Relaxed structures: F-43m SiC(100) on P42/mnm TiO2(100)

6 cells of SiC(100) on 4 of TiO2(100), with [011] along [001]; the film is strained by −0.6% and −3.9% in the plane and +1.6% along its normal. The learned potential PET-MAD placed the film on the substrate, for up to three pairs of terminations. DFT then relaxed up to 6 Å on each side of the interface, with the rest of the substrate held and the rest of the film rigid, and the same atoms of each slab alone.

The interface (54 C, 64 O, 54 Si and 32 Ti atoms), relaxed in r2SCAN+rVV10:
204
Lattice="-5.9148 0 0 -2.9574 -9.175 0 0 0 53.76" pbc="T T F"
O -5.917 -7.46 7.098
O -2.959 -7.46 7.098
O -5.917 -2.873 7.098
O -2.959 -2.873 7.098
Ti -7.397 -6.964 8.072
Ti -4.44 -6.964 8.072
Ti -4.44 -2.377 8.072
Ti -1.482 -2.377 8.072
O -5.912 -5.762 8.854
O -2.955 -5.762 8.854
O -5.912 -1.175 8.854
O -2.955 -1.175 8.854
O -7.393 -8.17 9.441
O -4.435 -8.17 9.441
O -4.435 -3.583 9.441
O -1.478 -3.583 9.441
Ti -5.925 -4.62 10.314
Ti -2.967 -4.62 10.314
Ti -5.925 -0.033 10.314
Ti -2.967 -0.033 10.314
O -7.394 -5.435 11.209
O -4.437 -5.435 11.209
O -4.437 -0.848 11.209
O -1.479 -0.848 11.209
O -5.914 -7.725 11.723
O -2.957 -7.725 11.723
O -5.914 -3.138 11.723
O -2.957 -3.138 11.723
Ti -7.393 -6.881 12.628
Ti -4.436 -6.881 12.628
Ti -4.436 -2.294 12.628
Ti -1.479 -2.294 12.628
O -5.915 -5.983 13.526
O -2.957 -5.983 13.526
O -5.915 -1.396 13.526
O -2.957 -1.396 13.526
O -7.393 -8.277 14.024
O -4.436 -8.277 14.024
O -4.436 -3.689 14.024
O -1.479 -3.689 14.024
Ti -5.915 -4.588 14.921
Ti -2.957 -4.588 14.921
Ti -2.957 0 14.921
Ti 0 0 14.921
O -7.394 -5.485 15.819
O -4.436 -5.485 15.819
O -4.436 -0.898 15.819
O -1.479 -0.898 15.819
O -5.915 -7.779 16.317
O -2.957 -7.779 16.317
O -5.915 -3.192 16.317
O -2.957 -3.192 16.317
Ti -7.393 -6.881 17.215
Ti -4.436 -6.881 17.215
Ti -4.436 -2.294 17.215
Ti -1.479 -2.294 17.215
O -5.915 -5.983 18.113
O -2.957 -5.983 18.113
O -5.915 -1.396 18.113
O -2.957 -1.396 18.113
O -7.393 -8.277 18.611
O -4.436 -8.277 18.611
O -4.436 -3.689 18.611
O -1.479 -3.689 18.611
Ti -5.915 -4.588 19.509
Ti -2.957 -4.588 19.509
Ti -2.957 0 19.509
Ti 0 0 19.509
O -4.463 -0.888 20.415
O -1.452 -0.887 20.416
O -7.395 -5.489 20.464
O -4.435 -5.489 20.464
O -2.957 -7.757 20.949
O -2.957 -3.156 20.857
O -5.915 -7.837 21.042
O -5.915 -3.27 21
Ti -4.434 -2.281 21.733
Ti -1.482 -2.281 21.734
Ti -7.419 -6.871 21.814
Ti -4.412 -6.871 21.814
O -2.958 -1.284 22.598
O -5.915 -5.927 22.788
O -5.915 -1.426 22.829
O -2.958 -5.923 22.914
O -4.277 -3.549 23.224
O -1.638 -3.549 23.224
O -7.487 -8.227 23.334
O -4.342 -8.228 23.332
Ti -5.915 -4.365 23.688
Ti -5.915 -9.12 23.77
Ti -2.957 -4.605 24.208
Ti -5.915 -0.182 24.241
O -4.203 -0.795 25.135
O -1.712 -0.795 25.136
O -7.151 -4.845 25.215
O -4.679 -4.846 25.215
Si -2.958 -7.4 26.061
Si -2.958 -1.105 26.286
Si -5.915 -4.704 26.384
C -5.914 -3.174 27.32
C -2.957 -2.619 27.257
C -5.915 -8.918 27.481
C -5.915 -6.097 27.505
C -2.957 -8.287 27.647
C -2.957 -6.621 27.672
Si -4.429 -2.879 28.359
Si -1.485 -2.88 28.358
Si -7.379 -8.902 28.581
Si -4.451 -8.902 28.581
Si -7.371 -6.04 28.604
Si -4.458 -6.04 28.604
C -4.471 -1.353 29.549
C -1.444 -1.355 29.549
C -4.398 -4.41 29.556
C -1.517 -4.41 29.557
C -7.359 -7.477 29.77
C -4.471 -7.477 29.77
Si -5.915 -4.399 30.681
Si -2.958 -4.408 30.726
Si -5.915 -1.359 30.719
Si -2.957 -1.361 30.679
Si -2.957 -7.475 30.814
Si -5.915 -7.473 30.857
C -5.915 -5.905 31.849
C -5.915 -2.888 31.812
C -2.958 -2.875 31.812
C -5.915 -9.036 31.851
C -2.958 -9.019 31.851
C -2.958 -5.927 31.851
Si -7.394 -8.996 32.956
Si -4.436 -8.996 32.956
Si -7.394 -5.938 32.956
Si -4.436 -5.938 32.956
Si -4.436 -2.88 32.956
Si -1.479 -2.88 32.956
C -7.393 -7.467 34.046
C -4.436 -7.467 34.046
C -4.436 -4.409 34.046
C -1.479 -4.409 34.046
C -4.436 -1.351 34.046
C -1.479 -1.351 34.046
Si -5.915 -7.467 35.167
Si -2.958 -7.467 35.167
Si -5.915 -4.409 35.167
Si -2.958 -4.409 35.167
Si -5.915 -1.351 35.167
Si -2.958 -1.351 35.167
C -5.915 -8.996 36.256
C -2.957 -8.996 36.256
C -5.915 -5.938 36.256
C -2.957 -5.938 36.256
C -5.915 -2.88 36.256
C -2.957 -2.88 36.256
Si -7.394 -8.996 37.377
Si -4.436 -8.996 37.377
Si -7.394 -5.938 37.377
Si -4.436 -5.938 37.377
Si -4.436 -2.88 37.377
Si -1.479 -2.88 37.377
C -7.393 -7.467 38.467
C -4.436 -7.467 38.467
C -4.436 -4.409 38.467
C -1.479 -4.409 38.467
C -4.436 -1.351 38.467
C -1.479 -1.351 38.467
Si -5.915 -7.467 39.588
Si -2.958 -7.467 39.588
Si -5.915 -4.409 39.588
Si -2.958 -4.409 39.588
Si -5.915 -1.351 39.588
Si -2.958 -1.351 39.588
C -5.929 -8.996 40.674
C -2.943 -8.996 40.674
C -5.901 -5.938 40.674
C -2.971 -5.938 40.674
C -5.929 -2.88 40.674
C -2.943 -2.879 40.674
Si -7.394 -8.996 41.825
Si -4.436 -8.996 41.759
Si -7.393 -5.938 41.759
Si -4.436 -5.938 41.825
Si -4.436 -2.879 41.759
Si -1.479 -2.879 41.825
C -4.437 -7.541 42.888
C -7.393 -7.391 42.889
C -1.479 -4.483 42.888
C -4.436 -4.333 42.889
C -4.437 -1.425 42.888
C -1.478 -1.274 42.889
Si -5.914 -7.467 44.022
Si -2.957 -7.467 44.021
Si -5.915 -4.409 44.021
Si -2.957 -4.409 44.022
Si -5.914 -1.35 44.022
Si -2.957 -1.35 44.021
C -8.243 -8.995 44.973
C -6.542 -8.996 44.972
C -5.285 -5.937 44.973
C -3.584 -5.937 44.972
C -6.542 -2.879 44.972
C -2.328 -2.878 44.973
Si -7.396 -8.99 46.63
Si -4.439 -5.932 46.63
Si -1.481 -2.873 46.63

The strained slab of F-43m SiC(100) alone (54 C and 54 Si atoms), relaxed in r2SCAN+rVV10:
108
Lattice="-5.9148 0 0 -2.9574 -9.175 0 0 0 34.56" pbc="T T F"
Si -2.96 -7.426 6.9
Si -5.918 -4.367 6.899
Si -2.96 -1.309 6.9
C -2.958 -8.25 8.565
C -2.958 -6.601 8.565
C -5.915 -5.192 8.564
C -5.915 -3.543 8.564
C -2.958 -2.134 8.565
C -2.958 -0.485 8.565
Si -7.394 -8.955 9.53
Si -4.437 -8.956 9.53
Si -7.394 -5.897 9.53
Si -4.437 -5.897 9.53
Si -4.437 -2.839 9.53
Si -1.479 -2.839 9.53
C -7.315 -7.426 10.644
C -4.515 -7.426 10.644
C -4.357 -4.368 10.645
C -1.558 -4.368 10.644
C -4.515 -1.31 10.644
C -1.4 -1.31 10.644
Si -2.957 -7.426 11.724
Si -5.915 -4.368 11.724
Si -2.958 -1.31 11.724
Si -5.915 -7.426 11.81
Si -2.957 -4.368 11.811
Si -5.915 -1.31 11.81
C -5.915 -8.972 12.857
C -2.957 -8.939 12.857
C -5.915 -5.88 12.857
C -2.957 -5.914 12.857
C -5.915 -2.856 12.857
C -2.957 -2.822 12.857
Si -7.393 -8.955 13.975
Si -4.436 -8.955 13.975
Si -7.393 -5.897 13.975
Si -4.436 -5.897 13.975
Si -4.436 -2.839 13.975
Si -1.478 -2.839 13.975
C -7.393 -7.426 15.065
C -4.436 -7.426 15.065
C -4.436 -4.368 15.065
C -1.478 -4.368 15.065
C -4.436 -1.31 15.065
C -1.478 -1.31 15.065
Si -5.915 -7.426 16.186
Si -2.957 -7.426 16.186
Si -5.915 -4.368 16.186
Si -2.957 -4.368 16.186
Si -5.915 -1.31 16.186
Si -2.957 -1.31 16.186
C -5.914 -8.955 17.275
C -2.957 -8.955 17.275
C -5.914 -5.897 17.275
C -2.957 -5.897 17.275
C -5.914 -2.839 17.275
C -2.957 -2.839 17.275
Si -7.393 -8.955 18.396
Si -4.436 -8.955 18.396
Si -7.393 -5.897 18.396
Si -4.436 -5.897 18.396
Si -4.436 -2.839 18.396
Si -1.478 -2.839 18.396
C -7.393 -7.426 19.486
C -4.436 -7.426 19.486
C -4.436 -4.368 19.486
C -1.478 -4.368 19.486
C -4.436 -1.31 19.486
C -1.478 -1.31 19.486
Si -5.915 -7.426 20.607
Si -2.957 -7.426 20.607
Si -5.915 -4.368 20.607
Si -2.957 -4.368 20.607
Si -5.915 -1.31 20.607
Si -2.957 -1.31 20.607
C -5.928 -8.955 21.693
C -2.943 -8.955 21.693
C -5.9 -5.896 21.693
C -2.971 -5.897 21.693
C -5.928 -2.839 21.693
C -2.943 -2.838 21.693
Si -7.393 -8.955 22.845
Si -4.435 -8.955 22.778
Si -7.393 -5.897 22.778
Si -4.436 -5.896 22.845
Si -4.435 -2.838 22.778
Si -1.478 -2.838 22.845
C -4.436 -7.5 23.907
C -7.392 -7.35 23.908
C -1.479 -4.442 23.907
C -4.435 -4.292 23.908
C -4.436 -1.384 23.907
C -1.478 -1.233 23.908
Si -5.914 -7.426 25.041
Si -2.957 -7.426 25.04
Si -5.914 -4.367 25.04
Si -2.957 -4.367 25.041
Si -5.914 -1.309 25.041
Si -2.957 -1.309 25.04
C -8.242 -8.954 25.992
C -6.541 -8.955 25.991
C -5.285 -5.896 25.992
C -3.584 -5.896 25.991
C -6.541 -2.838 25.991
C -2.328 -2.837 25.992
Si -7.395 -8.949 27.649
Si -4.438 -5.891 27.649
Si -1.481 -2.832 27.649

The interface (54 C, 64 O, 54 Si and 32 Ti atoms), relaxed in r2SCAN+rVV10:
204
Lattice="-5.9148 0 0 -2.9574 -9.175 0 0 0 51.84" pbc="T T F"
O -5.917 -7.46 6.577
O -2.959 -7.46 6.577
O -5.917 -2.873 6.577
O -2.959 -2.873 6.577
Ti -7.397 -6.964 7.552
Ti -4.44 -6.964 7.552
Ti -4.44 -2.377 7.552
Ti -1.482 -2.377 7.552
O -5.912 -5.762 8.334
O -2.955 -5.762 8.334
O -5.912 -1.175 8.334
O -2.955 -1.175 8.334
O -7.393 -8.17 8.92
O -4.435 -8.17 8.92
O -4.435 -3.583 8.92
O -1.478 -3.583 8.92
Ti -5.925 -4.62 9.793
Ti -2.967 -4.62 9.793
Ti -5.925 -0.033 9.793
Ti -2.967 -0.033 9.793
O -7.394 -5.435 10.688
O -4.437 -5.435 10.688
O -4.437 -0.848 10.688
O -1.479 -0.848 10.688
O -5.914 -7.725 11.202
O -2.957 -7.725 11.202
O -5.914 -3.138 11.202
O -2.957 -3.138 11.202
Ti -7.393 -6.881 12.107
Ti -4.436 -6.881 12.107
Ti -4.436 -2.294 12.107
Ti -1.479 -2.294 12.107
O -5.915 -5.983 13.005
O -2.957 -5.983 13.005
O -5.915 -1.396 13.005
O -2.957 -1.396 13.005
O -7.393 -8.277 13.503
O -4.436 -8.277 13.503
O -4.436 -3.689 13.503
O -1.479 -3.689 13.503
Ti -5.915 -4.588 14.401
Ti -2.957 -4.588 14.401
Ti -2.957 0 14.401
Ti 0 0 14.401
O -7.394 -5.485 15.299
O -4.436 -5.485 15.299
O -4.436 -0.898 15.299
O -1.479 -0.898 15.299
O -5.915 -7.779 15.796
O -2.957 -7.779 15.796
O -5.915 -3.192 15.796
O -2.957 -3.192 15.796
Ti -7.393 -6.881 16.694
Ti -4.436 -6.881 16.694
Ti -4.436 -2.294 16.694
Ti -1.479 -2.294 16.694
O -5.915 -5.983 17.592
O -2.957 -5.983 17.592
O -5.915 -1.396 17.592
O -2.957 -1.396 17.592
O -7.393 -8.277 18.09
O -4.436 -8.277 18.09
O -4.436 -3.689 18.09
O -1.479 -3.689 18.09
Ti -5.915 -4.588 18.988
Ti -2.957 -4.588 18.988
Ti -2.957 0 18.988
Ti 0 0 18.988
O -7.38 -5.513 19.911
O -4.458 -5.525 19.925
O -4.431 -0.922 19.903
O -1.476 -0.939 19.858
O -2.977 -7.837 20.439
O -5.888 -3.189 20.41
O -5.899 -7.91 20.504
O -2.961 -3.278 20.506
Ti -7.36 -6.871 21.225
Ti -1.475 -2.24 21.203
Ti -4.47 -6.842 21.285
Ti -4.41 -2.271 21.27
O -2.961 -5.933 22.151
O -2.923 -1.286 22.168
O -5.917 -6.171 22.275
O -5.934 -1.367 22.251
O -1.39 -3.545 22.728
O -7.629 -8.172 22.785
O -4.428 -3.503 22.867
O -4.287 -8.28 23.033
Ti -2.876 -4.51 23.229
Ti -6.018 -8.886 23.274
Ti -5.828 -0.22 23.643
Ti -5.991 -4.052 23.978
O -7.528 -5.184 24.616
O -4.13 -5.123 24.624
O -3.953 -0.845 24.553
C -6.463 -8.863 25.38
C -6.336 -2.752 25.352
O -3.439 -8.852 25.644
C -3.805 -5.766 25.69
Si -1.873 -5.751 26.312
Si -2.018 -2.747 26.445
Si -4.952 -8.919 26.505
Si -4.816 -2.732 26.471
Si -7.895 -8.798 26.571
Si -5.333 -5.904 26.706
C -1.997 -4.28 27.531
C -7.949 -7.291 27.575
C -4.953 -4.264 27.61
C -4.916 -1.197 27.577
C -1.962 -1.24 27.581
C -5.016 -7.448 27.654
Si -6.493 -7.38 28.748
Si -3.499 -7.342 28.705
Si -6.453 -4.259 28.691
Si -3.46 -4.306 28.68
Si -3.449 -1.227 28.709
Si -0.491 -1.233 28.699
C -6.45 -8.895 29.824
C -3.473 -8.878 29.796
C -6.446 -5.811 29.785
C -3.487 -5.819 29.791
C -6.432 -2.751 29.796
C -3.464 -2.767 29.783
Si -7.924 -8.885 30.927
Si -4.955 -8.877 30.917
Si -4.965 -5.815 30.909
Si -2.007 -5.819 30.912
Si -4.947 -2.763 30.908
Si -1.997 -2.758 30.914
C -7.916 -7.349 32.003
C -4.959 -7.349 32.003
C -4.959 -4.291 32.003
C -2.001 -4.291 32.003
C -4.959 -1.232 32.003
C -2.001 -1.232 32.003
Si -6.438 -7.349 33.124
Si -3.48 -7.349 33.124
Si -6.438 -4.29 33.124
Si -3.48 -4.29 33.124
Si -3.48 -1.232 33.124
Si -0.523 -1.232 33.124
C -6.437 -8.878 34.214
C -3.48 -8.878 34.214
C -6.437 -5.82 34.214
C -3.48 -5.82 34.214
C -6.437 -2.761 34.214
C -3.48 -2.761 34.214
Si -7.916 -8.878 35.334
Si -4.959 -8.878 35.334
Si -4.959 -5.82 35.334
Si -2.002 -5.82 35.334
Si -4.959 -2.761 35.334
Si -2.002 -2.761 35.334
C -7.916 -7.349 36.424
C -4.959 -7.349 36.424
C -4.959 -4.291 36.424
C -2.001 -4.291 36.424
C -4.959 -1.232 36.424
C -2.001 -1.232 36.424
Si -6.438 -7.349 37.545
Si -3.48 -7.349 37.545
Si -6.438 -4.29 37.545
Si -3.48 -4.29 37.545
Si -3.48 -1.232 37.545
Si -0.523 -1.232 37.545
C -6.437 -8.878 38.635
C -3.48 -8.878 38.635
C -6.437 -5.82 38.635
C -3.48 -5.82 38.635
C -6.437 -2.761 38.635
C -3.48 -2.761 38.635
Si -7.916 -8.877 39.749
Si -4.958 -8.88 39.749
Si -4.958 -5.819 39.749
Si -2.001 -5.821 39.749
Si -4.958 -2.763 39.749
Si -2.001 -2.76 39.749
C -7.917 -7.349 40.843
C -4.957 -7.349 40.839
C -4.959 -4.291 40.843
C -2 -4.291 40.839
C -4.957 -1.233 40.839
C -2.002 -1.232 40.843
Si -6.428 -7.349 41.952
Si -3.488 -7.348 41.955
Si -6.446 -4.29 41.955
Si -3.471 -4.29 41.952
Si -3.488 -1.232 41.955
Si -0.513 -1.232 41.952
C -6.436 -8.874 43.054
C -3.478 -8.88 43.054
C -6.436 -5.821 43.054
C -3.479 -5.816 43.054
C -6.436 -2.758 43.054
C -3.478 -2.763 43.054
Si -4.957 -9.135 44.139
Si -7.916 -8.627 44.148
Si -1.999 -6.077 44.139
Si -4.958 -5.569 44.148
Si -4.957 -3.019 44.139
Si -2.001 -2.51 44.148
C -7.937 -7.347 45.301
C -4.979 -4.289 45.301
C -2.022 -1.231 45.301

The strained slab of F-43m SiC(100) alone (54 C and 54 Si atoms), relaxed in r2SCAN+rVV10:
108
Lattice="-5.9148 0 0 -2.9574 -9.175 0 0 0 33.6" pbc="T T F"
C -6.434 -8.449 6.892
C -3.476 -5.314 7.088
C -6.434 -2.166 7.115
Si -5.03 -5.776 7.932
Si -1.921 -5.776 7.932
Si -4.883 -2.696 7.94
Si -2.07 -2.695 7.94
Si -7.74 -8.841 7.996
Si -5.128 -8.84 7.996
C -4.958 -4.224 9.046
C -1.994 -4.224 9.046
C -7.93 -7.301 9.052
C -4.937 -7.301 9.052
C -4.938 -1.172 9.083
C -2.013 -1.171 9.082
Si -6.434 -7.311 10.166
Si -3.476 -7.29 10.171
Si -3.476 -4.257 10.159
Si -6.434 -4.217 10.164
Si -3.476 -1.185 10.217
Si -0.518 -1.178 10.173
C -6.433 -5.766 11.249
C -6.433 -8.823 11.28
C -3.476 -8.823 11.265
C -3.476 -5.769 11.267
C -6.434 -2.703 11.268
C -3.476 -2.726 11.271
Si -7.916 -8.825 12.388
Si -4.951 -8.825 12.388
Si -4.956 -5.769 12.378
Si -1.996 -5.769 12.378
Si -4.956 -2.713 12.386
Si -1.996 -2.713 12.386
C -7.912 -7.298 13.474
C -4.955 -7.298 13.474
C -4.955 -4.24 13.474
C -1.997 -4.24 13.474
C -4.955 -1.181 13.474
C -1.997 -1.181 13.474
Si -6.434 -7.298 14.595
Si -3.476 -7.298 14.595
Si -6.434 -4.239 14.595
Si -3.476 -4.239 14.595
Si -3.476 -1.181 14.595
Si -0.519 -1.181 14.595
C -6.433 -8.827 15.685
C -3.476 -8.827 15.685
C -6.433 -5.769 15.685
C -3.476 -5.769 15.685
C -6.433 -2.711 15.685
C -3.476 -2.711 15.685
Si -7.912 -8.827 16.806
Si -4.955 -8.827 16.806
Si -4.955 -5.769 16.806
Si -1.998 -5.769 16.806
Si -4.955 -2.71 16.806
Si -1.998 -2.71 16.806
C -7.912 -7.298 17.895
C -4.955 -7.298 17.895
C -4.955 -4.24 17.895
C -1.997 -4.24 17.895
C -4.955 -1.181 17.895
C -1.997 -1.181 17.895
Si -6.434 -7.298 19.016
Si -3.476 -7.298 19.016
Si -6.434 -4.239 19.016
Si -3.476 -4.239 19.016
Si -3.476 -1.181 19.016
Si -0.519 -1.181 19.016
C -6.433 -8.827 20.106
C -3.476 -8.827 20.106
C -6.433 -5.769 20.106
C -3.476 -5.769 20.106
C -6.433 -2.711 20.106
C -3.476 -2.711 20.106
Si -7.912 -8.826 21.22
Si -4.955 -8.829 21.22
Si -4.955 -5.768 21.22
Si -1.997 -5.77 21.22
Si -4.955 -2.712 21.22
Si -1.997 -2.709 21.22
C -7.913 -7.298 22.315
C -4.953 -7.298 22.31
C -4.955 -4.24 22.315
C -1.996 -4.24 22.31
C -4.953 -1.182 22.31
C -1.998 -1.181 22.315
Si -6.424 -7.298 23.423
Si -3.485 -7.297 23.426
Si -6.442 -4.239 23.426
Si -3.467 -4.239 23.423
Si -3.485 -1.181 23.426
Si -0.509 -1.181 23.423
C -6.432 -8.823 24.526
C -3.475 -8.829 24.525
C -6.432 -5.77 24.525
C -3.475 -5.765 24.526
C -6.432 -2.707 24.526
C -3.475 -2.712 24.525
Si -4.953 -9.084 25.61
Si -7.912 -8.576 25.619
Si -1.995 -6.026 25.61
Si -4.954 -5.518 25.619
Si -4.953 -2.968 25.61
Si -1.997 -2.459 25.619
C -7.933 -7.296 26.773
C -4.976 -4.238 26.773
C -2.018 -1.18 26.773
